Relaxed structures from a DFT study of these cases:
- MoO2Cl2 adsorbed on a full inhibitor layer of butyltrihydroxysilane (bound by Si(nBu)(OH)3 + H* → SiC4H11O2* + H2O; 2.8 per nm²) on amorphous SiO2 with 4.1 OH per nm²
- the reaction [C4H10O2Si]H* + MoO2Cl2 → [C4H10O2Si]MoO2Cl* + HCl at a full inhibitor layer of butyltrihydroxysilane (bound by Si(nBu)(OH)3 + H* → SiC4H11O2* + H2O; 2.8 per nm²) on amorphous SiO2 with 4.1 OH per nm²
- the reaction O-H* + MoO2Cl2 → O-MoO2Cl* + HCl at a full inhibitor layer of butyltrihydroxysilane (bound by Si(nBu)(OH)3 + H* → SiC4H11O2* + H2O; 2.8 per nm²) on amorphous SiO2 with 4.1 OH per nm²
- MoO2Cl2 adsorbed on a full inhibitor layer of butyltrihydroxysilane (bound by Si(nBu)(OH)3 + H* → SiC4H11O2* + H2O; 2.8 per nm²), less one molecule per cell, on amorphous SiO2 with 4.1 OH per nm²
- the reaction O-H* + MoO2Cl2 → O-MoO2Cl* + HCl at a full inhibitor layer of butyltrihydroxysilane (bound by Si(nBu)(OH)3 + H* → SiC4H11O2* + H2O; 2.8 per nm²), less one molecule per cell, on amorphous SiO2 with 4.1 OH per nm²
- the reaction [C4H10O2Si]H* + MoO2Cl2 → [C4H10O2Si]MoO2Cl* + HCl at a full inhibitor layer of butyltrihydroxysilane (bound by Si(nBu)(OH)3 + H* → SiC4H11O2* + H2O; 2.8 per nm²), less one molecule per cell, on amorphous SiO2 with 4.1 OH per nm²

They can include metastable forms and reference structures, such as a clean host or a free molecule. Learned potentials proposed many of the starting structures, and made any amorphous part.

A slab (C16Cl2H52MoO70Si33), relaxed in r2SCAN+rVV10 with the first 34 atoms held:
174
Lattice="12.0481 0 0 -0.1842 12.0409 0 0 0 30" pbc="T T F"
H 6.495 8.504 6
H 1.397 2.37 6.221
H 5.891 4.253 6.189
H 11.44 11.547 6.236
O 0.269 11.591 6.618
O 0.771 2.226 6.933
O 8.161 3.645 7.092
H 10.633 4.226 7.212
Si 6.606 3.958 7.436
Si 6.571 8.685 7.449
Si 0.771 0.764 7.654
O 7.192 10.182 7.744
H 2.94 4.14 7.884
Si 9.444 3.98 8.027
O 5.941 2.668 8.148
O 7.549 7.546 8.092
O 5.076 8.57 8.086
O 2.237 0.405 8.21
O 6.488 5.182 8.481
O 9.145 0.083 8.704
O 11.695 0.874 8.784
O 9.067 5.368 8.81
O 3.884 10.753 8.875
O 9.703 2.679 8.951
Si 7.654 6.183 8.968
Si 7.948 10.878 9.001
Si 3.326 0.06 9.346
Si 10.2 1.178 9.301
Si 4.285 9.267 9.312
O 8.806 9.659 9.647
O 2.968 8.441 9.835
O 6.863 11.426 10.101
O 5.329 9.28 10.562
O 2.308 11.819 10.685
Si 3.013 4.303 9.338
O 2.999 5.896 9.486
O 4.475 1.164 9.664
Si 5.369 2.516 9.672
O 4.387 3.748 9.988
O 1.806 3.612 10.174
O 7.305 6.475 10.509
Si 2.852 7.032 10.597
O 6.543 2.627 10.815
O 10.321 1.074 10.902
Si 9.221 9.477 11.202
O 1.418 6.816 11.33
O 10.716 10 11.415
O 11.738 3.232 11.558
O 4.144 7.039 11.587
Si 1.307 3.318 11.69
O 9.036 7.967 11.722
Si 7.105 11.466 11.706
Si 10.483 2.303 11.943
O 9.061 3.144 11.888
Si 7.677 7.104 11.94
Si 4.982 8.402 11.928
Si 7.593 2.408 12.035
Si 2.016 0.309 12.134
O 7.948 0.843 12.057
O 8.199 10.355 12.099
O 2.008 1.942 12.22
O 0.306 11.883 12.306
O 6.443 8.006 12.5
O 1.648 4.587 12.673
Si 11.474 10.601 12.707
O 5.867 11.283 12.727
Si 1.12 6.13 12.777
O 3.978 9.255 12.866
O 8.007 5.946 12.993
O 0.425 9.414 13.156
O 11.634 6.177 13.328
O 2.732 11.622 13.274
O 10.771 1.768 13.426
O 7.108 2.739 13.55
H 9.236 3.867 13.731
O 1.884 7.152 13.814
O 10.365 11.16 13.773
Si 3.361 10.281 13.96
Si 1.126 8.529 14.33
H 7.931 10.17 14.367
Si 5.962 11.249 14.383
Si 10.346 0.598 14.464
Si 8.47 5.758 14.529
O 4.84 6.37 14.494
H 3.891 6.546 14.508
O 9.222 4.307 14.592
O 8.812 0.97 14.828
O 6.267 0.708 14.939
Si 7.423 1.822 14.89
Si 11.233 6.614 14.877
O 2.282 9.5 14.897
O 7.126 10.252 14.889
O 4.552 10.712 14.944
O 9.631 6.804 14.972
O 11.912 8.059 15.222
H 2.29 1.868 15.547
O 7.209 5.908 15.497
O 1.349 2.091 15.608
O 11.269 0.585 15.76
O 11.845 5.523 15.9
Si 5.66 6.217 15.89
O 7.333 2.758 16.195
H 9.876 3.685 16.175
H 1.717 3.546 16.382
H 5.669 4.019 16.368
H 5.873 8.523 16.44
H 2.01 11.412 16.487
Si 0.489 1.113 16.651
O 5.164 4.801 16.663
O 2.034 4.362 16.847
Cl 4.174 2.131 16.925
O 1.712 6.981 16.945
C 5.452 7.669 16.988
H 4.376 7.88 17.044
O 9.783 3.275 17.053
Si 0.908 5.564 17.116
C 1.417 11.843 17.301
H 7.55 12.016 17.329
H 9.439 0.375 17.379
H 8.145 9.587 17.506
H 0.204 10.058 17.54
Si 8.244 3.026 17.565
H 2.425 7.053 17.594
H 9.855 9.999 17.568
H 11.129 2.487 17.663
H 2.324 0.361 17.911
O 11.944 1.982 17.876
C 8.552 0.25 18.007
H 2.546 9.464 18.038
O 7.754 4.415 18.243
C 8.961 9.857 18.182
C 0.822 10.723 18.155
H 10.079 5.806 18.251
H 7.14 7.571 18.331
Mo 3.876 4.064 18.359
C 6.049 7.605 18.397
O 3.501 5.712 18.582
C 8.221 1.576 18.701
C 0.089 5.325 18.746
H 5.899 9.724 18.729
H 6.964 4.371 18.802
H 9.145 9.009 18.844
C 1.925 9.908 18.826
H 11.969 4.25 18.869
H 5.741 6.685 18.903
H 10.979 7.161 18.909
H 0.161 11.144 18.922
C 10.829 6.079 19.001
C 8.629 11.127 18.954
H 7.25 1.52 19.206
H 0.741 8.145 19.224
C 5.607 8.797 19.238
O 5.291 3.854 19.26
H 4.512 8.806 19.273
H 2.581 10.591 19.377
H 8.96 1.781 19.487
H 0.823 5.588 19.518
H 7.755 10.968 19.594
H 9.458 11.389 19.622
Cl 2.428 2.987 19.724
C 1.401 8.829 19.759
H 8.259 6.426 20.018
H 2.212 8.239 20.193
H 10.049 4.689 20.432
C 10.282 5.76 20.39
H 0.83 9.265 20.582
C 6.161 8.777 20.654
H 7.251 8.821 20.654
C 9.053 6.574 20.752
H 9.29 7.64 20.78
H 11.073 5.93 21.13
H 5.87 7.86 21.173
H 5.793 9.623 21.238
H 8.659 6.299 21.733

A slab (C16Cl2H52MoO70Si33), relaxed in r2SCAN+rVV10 with the first 34 atoms held:
174
Lattice="12.0481 0 0 -0.1842 12.0409 0 0 0 30" pbc="T T F"
H 6.495 8.504 6
H 1.397 2.37 6.221
H 5.891 4.253 6.189
H 11.44 11.547 6.236
O 0.269 11.591 6.618
O 0.771 2.226 6.933
O 8.161 3.645 7.092
H 10.633 4.226 7.212
Si 6.606 3.958 7.436
Si 6.571 8.685 7.449
Si 0.771 0.764 7.654
O 7.192 10.182 7.744
H 2.94 4.14 7.884
Si 9.444 3.98 8.027
O 5.941 2.668 8.148
O 7.549 7.546 8.092
O 5.076 8.57 8.086
O 2.237 0.405 8.21
O 6.488 5.182 8.481
O 9.145 0.083 8.704
O 11.695 0.874 8.784
O 9.067 5.368 8.81
O 3.884 10.753 8.875
O 9.703 2.679 8.951
Si 7.654 6.183 8.968
Si 7.948 10.878 9.001
Si 3.326 0.06 9.346
Si 10.2 1.178 9.301
Si 4.285 9.267 9.312
O 8.806 9.659 9.647
O 2.968 8.441 9.835
O 6.863 11.426 10.101
O 5.329 9.28 10.562
O 2.308 11.819 10.685
Si 3.012 4.31 9.338
O 3.001 5.902 9.509
O 4.471 1.167 9.664
Si 5.366 2.519 9.672
O 4.385 3.753 9.984
O 1.803 3.616 10.167
O 7.313 6.469 10.516
Si 2.823 7.04 10.613
O 6.532 2.634 10.818
O 10.327 1.077 10.899
Si 9.205 9.487 11.21
O 1.388 6.819 11.337
O 10.693 10.027 11.429
O 11.737 3.251 11.547
O 4.108 7.056 11.632
Si 1.303 3.341 11.686
O 9.017 7.982 11.732
Si 7.103 11.488 11.704
O 9.057 3.171 11.816
Si 10.468 2.332 11.911
Si 4.975 8.423 11.932
Si 7.602 2.434 12.024
Si 7.685 7.081 11.959
Si 1.999 0.326 12.117
O 7.947 0.862 12.052
O 8.184 10.368 12.104
O 2.001 1.959 12.219
O 0.289 11.911 12.294
O 6.412 7.954 12.518
O 1.653 4.605 12.666
Si 11.463 10.627 12.713
O 5.85 11.303 12.704
Si 1.111 6.145 12.805
O 3.975 9.289 12.862
O 8.075 5.938 13.006
O 0.414 9.438 13.148
O 2.709 11.661 13.275
O 10.715 1.815 13.407
H 4.534 5.892 13.409
O 11.648 6.151 13.41
O 7.172 2.77 13.55
H 9.386 3.788 13.842
O 1.875 7.198 13.799
O 10.387 11.196 13.807
O 5.091 5.34 13.966
Si 3.341 10.313 13.954
Si 1.114 8.557 14.328
H 7.945 10.268 14.422
Si 5.94 11.286 14.361
Si 10.338 0.645 14.462
Si 8.516 5.706 14.55
O 9.321 4.285 14.663
O 8.794 0.934 14.838
O 6.226 0.753 14.888
H 2.169 1.732 14.932
Si 7.424 1.824 14.876
O 2.251 9.556 14.892
O 7.101 10.297 14.882
O 4.527 10.768 14.925
Si 11.248 6.624 14.958
O 9.641 6.784 15.023
O 11.907 8.1 15.236
H 5.702 8.294 15.25
O 1.475 2.2 15.405
Si 5.59 5.877 15.425
O 7.231 5.755 15.492
H 4.049 7.76 15.59
O 11.292 0.741 15.737
C 5.101 7.601 15.846
H 2.004 3.772 15.995
O 11.884 5.612 16.04
O 7.327 2.682 16.21
O 2.31 4.63 16.354
Si 0.555 1.358 16.5
H 9.749 3.889 16.494
O 5.121 4.814 16.592
H 2.022 11.57 16.575
H 4.154 4.684 16.663
O 1.953 7.093 16.85
Si 1.195 5.64 17.001
H -0.093 10.446 17.191
C 1.531 0.01 17.291
O 9.602 3.43 17.337
C 5.306 7.879 17.342
H 5.763 9.982 17.298
H 4.055 9.626 17.357
H 1.75 7.743 17.529
H 7.589 11.984 17.493
O 0.058 2.433 17.591
H 11.182 2.751 17.579
Si 8.046 3.009 17.635
H 6.336 7.627 17.629
H 9.451 0.404 17.688
H 6.318 4.49 17.683
C 5.025 9.317 17.759
H 4.664 7.209 17.922
H 2.178 0.486 18.038
H 8.001 9.536 18.05
C 0.466 10.991 17.959
H 9.717 9.928 18.064
C 8.507 0.283 18.234
O 7.146 4.28 18.203
H 2.053 9.573 18.167
Cl 9.03 6.49 18.474
H 11.872 8.382 18.63
H 11.76 11.471 18.596
C 8.819 9.886 18.686
C 8.061 1.621 18.833
C 0.788 5.331 18.77
C 1.263 10.002 18.797
H 0.293 4.364 18.876
H 0.062 6.081 19.103
H 7.068 1.524 19.285
C 5.046 9.481 19.272
C 8.5 11.242 19.291
H 2.732 4.575 19.352
C 0.389 8.914 19.402
H 2.602 6.308 19.485
H 8.983 9.132 19.456
C 2.046 5.376 19.65
H 1.795 10.538 19.59
H 4.862 10.515 19.571
H 8.725 1.909 19.656
H 4.283 8.855 19.743
H 6.01 9.177 19.687
O 5.814 5.785 19.873
H 7.588 11.175 19.893
Mo 7.489 5.62 19.987
H 0.976 8.185 19.965
H 9.296 11.547 19.98
H 11.699 9.34 20.086
O 7.878 4.191 20.791
C 1.74 5.245 21.137
H 1.192 4.313 21.308
H 1.06 6.052 21.432
Cl 7.977 7.211 21.546
H 3.669 4.461 21.74
H 3.551 6.21 21.838
C 2.996 5.282 21.995
H 2.759 5.207 23.056

A slab (C16Cl2H52MoO70Si33), relaxed in r2SCAN+rVV10 with the first 34 atoms held:
174
Lattice="12.0481 0 0 -0.1842 12.0409 0 0 0 30" pbc="T T F"
H 6.495 8.504 6
H 1.397 2.37 6.221
H 5.891 4.253 6.189
H 11.44 11.547 6.236
O 0.269 11.591 6.618
O 0.771 2.226 6.933
O 8.161 3.645 7.092
H 10.633 4.226 7.212
Si 6.606 3.958 7.436
Si 6.571 8.685 7.449
Si 0.771 0.764 7.654
O 7.192 10.182 7.744
H 2.94 4.14 7.884
Si 9.444 3.98 8.027
O 5.941 2.668 8.148
O 7.549 7.546 8.092
O 5.076 8.57 8.086
O 2.237 0.405 8.21
O 6.488 5.182 8.481
O 9.145 0.083 8.704
O 11.695 0.874 8.784
O 9.067 5.368 8.81
O 3.884 10.753 8.875
O 9.703 2.679 8.951
Si 7.654 6.183 8.968
Si 7.948 10.878 9.001
Si 3.326 0.06 9.346
Si 10.2 1.178 9.301
Si 4.285 9.267 9.312
O 8.806 9.659 9.647
O 2.968 8.441 9.835
O 6.863 11.426 10.101
O 5.329 9.28 10.562
O 2.308 11.819 10.685
Si 3.013 4.305 9.335
O 3.006 5.899 9.477
O 4.477 1.163 9.662
Si 5.367 2.515 9.673
O 4.385 3.747 9.99
O 1.799 3.622 10.168
O 7.321 6.469 10.514
Si 2.853 7.03 10.592
O 6.536 2.624 10.824
O 10.323 1.075 10.902
Si 9.221 9.486 11.204
O 1.413 6.807 11.315
O 10.708 10.034 11.415
O 11.741 3.229 11.566
O 4.147 7.034 11.582
Si 1.312 3.32 11.687
O 9.052 7.975 11.725
Si 7.099 11.474 11.705
Si 10.476 2.31 11.935
O 9.057 3.152 11.87
Si 7.701 7.095 11.943
Si 4.992 8.391 11.93
Si 7.596 2.41 12.036
Si 2.032 0.315 12.14
O 7.956 0.844 12.06
O 8.184 10.352 12.102
O 2.024 1.949 12.209
O 0.319 11.898 12.328
O 6.454 7.985 12.498
O 1.649 4.59 12.67
Si 11.479 10.617 12.71
O 5.856 11.313 12.723
Si 1.121 6.133 12.768
O 4.008 9.236 12.892
O 8.058 5.937 12.992
O 0.412 9.412 13.147
O 2.783 11.604 13.224
O 11.641 6.167 13.343
O 10.729 1.782 13.427
O 7.128 2.737 13.56
H 9.272 3.821 13.783
O 1.885 7.17 13.785
O 10.372 11.167 13.786
Si 3.371 10.283 13.958
Si 1.129 8.539 14.319
H 7.888 10.161 14.258
Si 5.95 11.271 14.378
Si 10.33 0.604 14.467
Si 8.492 5.728 14.535
O 9.251 4.281 14.633
O 4.813 6.452 14.551
H 3.863 6.62 14.597
O 7.137 10.283 14.849
O 8.796 0.939 14.861
Si 7.424 1.819 14.906
Si 11.251 6.612 14.891
O 2.273 9.52 14.889
O 6.242 0.727 14.955
O 9.646 6.775 15.008
O 4.553 10.72 14.954
O 11.921 8.067 15.224
O 1.735 1.121 15.456
O 7.196 5.861 15.459
H 2.597 1.446 15.749
O 11.251 0.65 15.761
O 11.907 5.552 15.927
Si 5.685 6.255 15.907
O 7.351 2.746 16.216
H 9.949 3.535 16.277
H 5.504 4.045 16.384
H 6.092 8.536 16.449
Si 0.587 0.88 16.586
O 5.111 4.874 16.71
O 1.954 6.964 16.691
H 8.496 10.215 16.873
C 5.644 7.711 17.02
O 9.827 3.077 17.127
Si 0.97 5.73 17.134
H 0.807 10.572 17.063
O 1.934 4.375 17.197
H 4.597 8.008 17.159
Cl 4.13 2.239 17.324
H 1.416 3.524 17.272
H 2.672 7.079 17.33
O 0.374 2.263 17.465
H 11.489 2.565 17.507
H 7.258 0.136 17.58
H 9.782 0.338 17.567
Si 8.244 3.028 17.591
H 10.071 9.937 17.624
C 0.714 11.471 17.686
C 9.06 10.311 17.804
H 10.397 7.072 18.027
H 2.847 11.707 17.998
O 7.889 4.519 18.136
H 7.42 7.55 18.243
H 11.783 8.105 18.341
H 11.864 11.327 18.298
C 9.065 11.754 18.288
C 6.334 7.583 18.383
C 7.852 0.28 18.493
Mo 3.922 4.315 18.55
H 8.59 9.654 18.541
O 3.601 5.988 18.589
C 1.936 11.611 18.599
H 7.116 4.59 18.713
C 0.098 6.006 18.732
C 11.23 7.239 18.723
H 6.165 9.681 18.805
C 7.862 1.763 18.882
H 6.059 6.642 18.87
H 11.576 5.102 18.976
H 2.328 9.532 18.994
H 2.042 0.499 19.176
H 6.867 2.056 19.243
H 9.62 11.835 19.232
C 5.946 8.73 19.305
H 7.156 11.747 19.274
O 5.378 4.173 19.395
H 4.859 8.702 19.442
H 0.856 6.106 19.519
C 2.107 10.443 19.566
H 8.537 1.925 19.732
H 8.975 6.222 19.993
H 10.089 8.509 20.021
Cl 2.505 3.466 20.111
C 10.664 7.58 20.102
H 1.156 10.257 20.081
H 4.15 10.941 20.095
H 7.721 8.736 20.555
C 3.204 10.709 20.589
C 9.781 6.483 20.685
C 6.635 8.675 20.659
H 11.495 7.791 20.785
H 10.352 5.572 20.882
H 6.41 7.736 21.172
H 3.37 9.849 21.241
H 2.943 11.563 21.219
H 6.313 9.494 21.305
H 9.331 6.798 21.628

A slab (C16H52O68Si33), relaxed in r2SCAN+rVV10 with the first 34 atoms held:
169
Lattice="12.0481 0 0 -0.1842 12.0409 0 0 0 30" pbc="T T F"
H 6.495 8.504 6
H 1.397 2.37 6.221
H 5.891 4.253 6.189
H 11.44 11.547 6.236
O 0.269 11.591 6.618
O 0.771 2.226 6.933
O 8.161 3.645 7.092
H 10.633 4.226 7.212
Si 6.606 3.958 7.436
Si 6.571 8.685 7.449
Si 0.771 0.764 7.654
O 7.192 10.182 7.744
H 2.94 4.14 7.884
Si 9.444 3.98 8.027
O 5.941 2.668 8.148
O 7.549 7.546 8.092
O 5.076 8.57 8.086
O 2.237 0.405 8.21
O 6.488 5.182 8.481
O 9.145 0.083 8.704
O 11.695 0.874 8.784
O 9.067 5.368 8.81
O 3.884 10.753 8.875
O 9.703 2.679 8.951
Si 7.654 6.183 8.968
Si 7.948 10.878 9.001
Si 3.326 0.06 9.346
Si 10.2 1.178 9.301
Si 4.285 9.267 9.312
O 8.806 9.659 9.647
O 2.968 8.441 9.835
O 6.863 11.426 10.101
O 5.329 9.28 10.562
O 2.308 11.819 10.685
Si 3.012 4.3 9.335
O 3.004 5.895 9.471
O 4.475 1.164 9.662
Si 5.367 2.515 9.672
O 4.384 3.746 9.989
O 1.803 3.609 10.17
O 7.322 6.462 10.516
Si 2.856 7.026 10.585
O 6.537 2.624 10.82
O 10.324 1.083 10.904
Si 9.221 9.484 11.203
O 1.417 6.795 11.308
O 10.707 10.027 11.432
O 11.737 3.238 11.572
O 4.152 7.029 11.571
Si 1.308 3.314 11.687
O 9.049 7.973 11.717
Si 7.101 11.473 11.703
Si 10.469 2.317 11.944
O 9.05 3.154 11.878
Si 7.7 7.097 11.942
Si 4.991 8.389 11.925
Si 7.59 2.415 12.039
Si 2.025 0.299 12.142
O 7.945 0.846 12.069
O 8.189 10.356 12.099
O 1.999 1.934 12.221
O 0.323 11.86 12.348
O 6.458 7.998 12.488
O 1.667 4.58 12.669
Si 11.452 10.606 12.743
O 5.851 11.292 12.707
Si 1.146 6.126 12.768
O 3.99 9.239 12.867
O 8.058 5.956 13.008
O 0.335 9.378 13.231
O 2.766 11.606 13.25
O 10.737 1.786 13.435
O 11.679 6.166 13.369
O 7.103 2.749 13.555
O 1.929 7.175 13.758
O 10.345 11.186 13.799
H 9.201 3.866 13.91
Si 3.376 10.275 13.956
H 7.906 10.161 14.24
Si 1.147 8.51 14.337
O 4.829 6.518 14.434
H 3.874 6.67 14.446
Si 5.954 11.254 14.36
Si 10.31 0.624 14.481
Si 8.475 5.826 14.567
O 9.137 4.34 14.75
O 7.159 10.291 14.834
O 6.221 0.713 14.923
O 8.777 0.987 14.858
Si 7.382 1.825 14.898
Si 11.278 6.573 14.926
O 2.286 9.505 14.888
O 4.57 10.685 14.943
O 9.684 6.84 14.976
O 0.003 7.96 15.336
O 7.198 6.11 15.48
O 11.211 0.657 15.787
Si 5.639 6.423 15.844
O 11.799 5.434 15.938
O 1.734 1.294 16.1
H 1.891 2.248 16.151
O 7.233 2.711 16.224
H 5.033 4.293 16.317
H 5.895 8.757 16.432
H 9.872 3.63 16.509
O 2.177 6.282 16.672
O 5.061 5.153 16.75
Si 0.394 0.761 16.855
H 3.027 5.871 16.888
C 5.464 7.887 16.937
H 0.939 10.46 16.948
H 4.389 8.1 17.026
Si 0.895 5.367 17.135
H 8.075 10.135 17.076
O 1.488 3.855 17.246
O 9.654 3.116 17.303
H 9.426 0.323 17.382
Si 8.037 3.063 17.623
H 9.757 9.944 17.555
H 6.965 0.16 17.749
H 0.922 3.192 17.704
C 0.58 11.196 17.675
H 11.067 2.248 17.833
H 6.68 4.818 17.861
H 10.553 7.153 17.897
C 8.786 10.322 17.883
O 11.959 1.865 17.981
O 7.579 4.547 18.096
H 11.701 10.792 18.097
C 8.837 11.804 18.229
C 6.079 7.73 18.333
H 7.17 7.666 18.25
H -0.017 8.026 18.261
H 2.566 11.716 18.358
C 7.654 0.329 18.586
C 11.366 7.238 18.63
C 0.083 5.91 18.704
H 8.476 9.73 18.746
H 5.755 6.789 18.793
H 5.957 9.825 18.777
C 1.617 11.384 18.793
C 7.677 1.819 18.944
H 11.451 5.103 19.004
H 2.258 9.34 18.974
H 9.528 11.976 19.063
H 6.699 2.117 19.342
C 5.691 8.877 19.256
H 4.601 8.883 19.354
H 7.059 11.806 19.431
H 1.473 0.147 19.462
H 0.85 5.965 19.486
C 1.854 10.128 19.621
H 8.383 1.999 19.766
H 8.907 6.568 19.754
H 10.339 8.668 19.855
C 10.768 7.667 19.97
H 0.892 9.756 19.99
C 9.7 6.714 20.492
H 3.741 10.797 20.454
C 6.332 8.786 20.632
H 7.422 8.823 20.565
H 10.115 5.731 20.723
H 11.574 7.761 20.707
C 2.789 10.385 20.795
H 6.07 7.846 21.126
H 6.009 9.603 21.28
H 9.243 7.097 21.407
H 3.003 9.473 21.355
H 2.348 11.106 21.488

A slab (C16H52O68Si33), relaxed in r2SCAN+rVV10 with the first 34 atoms held:
169
Lattice="12.0481 0 0 -0.1842 12.0409 0 0 0 30" pbc="T T F"
H 6.495 8.504 6
H 1.397 2.37 6.221
H 5.891 4.253 6.189
H 11.44 11.547 6.236
O 0.269 11.591 6.618
O 0.771 2.226 6.933
O 8.161 3.645 7.092
H 10.633 4.226 7.212
Si 6.606 3.958 7.436
Si 6.571 8.685 7.449
Si 0.771 0.764 7.654
O 7.192 10.182 7.744
H 2.94 4.14 7.884
Si 9.444 3.98 8.027
O 5.941 2.668 8.148
O 7.549 7.546 8.092
O 5.076 8.57 8.086
O 2.237 0.405 8.21
O 6.488 5.182 8.481
O 9.145 0.083 8.704
O 11.695 0.874 8.784
O 9.067 5.368 8.81
O 3.884 10.753 8.875
O 9.703 2.679 8.951
Si 7.654 6.183 8.968
Si 7.948 10.878 9.001
Si 3.326 0.06 9.346
Si 10.2 1.178 9.301
Si 4.285 9.267 9.312
O 8.806 9.659 9.647
O 2.968 8.441 9.835
O 6.863 11.426 10.101
O 5.329 9.28 10.562
O 2.308 11.819 10.685
Si 3.012 4.301 9.339
O 2.968 5.891 9.498
O 4.467 1.171 9.667
Si 5.368 2.52 9.673
O 4.391 3.758 9.983
O 1.818 3.581 10.177
O 7.324 6.462 10.519
Si 2.843 7.035 10.605
O 6.528 2.625 10.828
O 10.319 1.077 10.9
Si 9.22 9.477 11.203
O 1.412 6.827 11.348
O 10.711 10.014 11.417
O 11.728 3.242 11.541
O 4.144 7.036 11.582
Si 1.293 3.327 11.688
O 9.04 7.97 11.726
Si 7.106 11.468 11.704
Si 10.461 2.324 11.921
O 9.045 3.158 11.855
Si 4.983 8.397 11.928
Si 7.589 2.413 12.042
Si 7.687 7.097 11.954
Si 2.016 0.307 12.13
O 7.944 0.846 12.056
O 8.204 10.361 12.101
O 1.984 1.949 12.269
O 0.306 11.893 12.307
O 6.448 8.008 12.492
O 1.633 4.593 12.671
Si 11.478 10.605 12.706
O 5.863 11.269 12.714
Si 1.113 6.142 12.796
O 3.963 9.258 12.849
O 8.023 5.963 13.033
O 0.441 9.419 13.128
O 2.74 11.639 13.273
O 10.742 1.787 13.403
O 11.637 6.187 13.371
O 7.138 2.735 13.567
O 1.882 7.167 13.825
O 10.395 11.167 13.797
H 9.226 3.849 13.861
Si 3.366 10.285 13.95
Si 1.129 8.552 14.323
H 7.927 10.152 14.303
Si 5.968 11.237 14.369
Si 10.346 0.617 14.451
H 1.674 2.123 14.534
O 4.84 6.48 14.487
H 3.885 6.617 14.519
Si 8.455 5.786 14.586
O 9.203 4.332 14.696
O 8.81 0.935 14.826
O 6.245 0.698 14.917
Si 7.421 1.796 14.901
Si 11.242 6.651 14.92
O 2.271 9.536 14.893
O 7.156 10.268 14.868
O 4.562 10.694 14.934
O 9.641 6.821 15.017
O 11.908 8.119 15.225
O 1.23 2.483 15.308
O 7.198 5.955 15.546
O 11.324 0.699 15.713
Si 5.635 6.315 15.908
H 1.977 3.848 16.007
O 11.911 5.632 15.974
O 7.324 2.65 16.235
H 2.153 11.875 16.212
Si 0.535 1.47 16.424
H 9.683 3.838 16.414
O 2.305 4.662 16.445
H 6.111 8.647 16.404
H 4.136 4.83 16.714
O 5.093 5.023 16.758
O 1.963 7.131 16.855
C 5.555 7.856 16.918
H 4.504 8.174 16.905
C 1.776 0.263 17.05
Si 1.168 5.696 16.999
O 9.598 3.446 17.301
H 0.325 10.574 17.311
H 7.755 11.957 17.359
H 9.584 0.499 17.464
H 1.766 7.803 17.512
H 2.51 0.839 17.628
O 0.001 2.395 17.628
H 11.142 2.77 17.577
H 8.422 9.561 17.589
H 10.101 10.086 17.556
Si 8.048 2.994 17.671
H 2.652 9.821 17.689
H 6.386 4.457 17.896
C 1.011 11.182 17.913
C 8.702 0.262 18.067
C 9.251 9.895 18.218
H 10.494 5.604 18.29
O 7.207 4.194 18.353
H 7.102 7.49 18.392
C 6.032 7.727 18.367
C 2.084 10.279 18.508
C 0.556 5.425 18.721
H 6.252 9.843 18.67
H 0.406 11.61 18.722
C 8.203 1.523 18.78
H 11.216 7.103 18.832
H 0.535 4.347 18.904
H 5.53 6.884 18.855
H 0.697 8.657 18.941
H 9.522 9.069 18.879
C 11.215 6.018 19
C 8.876 11.15 18.997
H 2.806 10.889 19.061
C 5.773 8.995 19.174
H 4.698 9.207 19.157
H 7.243 1.332 19.271
H 1.293 5.838 19.422
C 1.5 9.218 19.432
H 8.899 1.799 19.584
H 9.706 11.455 19.644
H 8.032 10.94 19.663
H 2.256 8.509 19.778
H 8.607 5.91 19.972
H 1.048 9.675 20.315
C 10.724 5.734 20.414
H 10.709 4.648 20.565
H 9.35 7.4 20.562
H 7.336 8.718 20.65
C 6.259 8.896 20.612
C 9.341 6.313 20.675
H 11.444 6.133 21.137
H 5.774 8.066 21.131
H 6.051 9.809 21.174
H 8.993 6.09 21.685
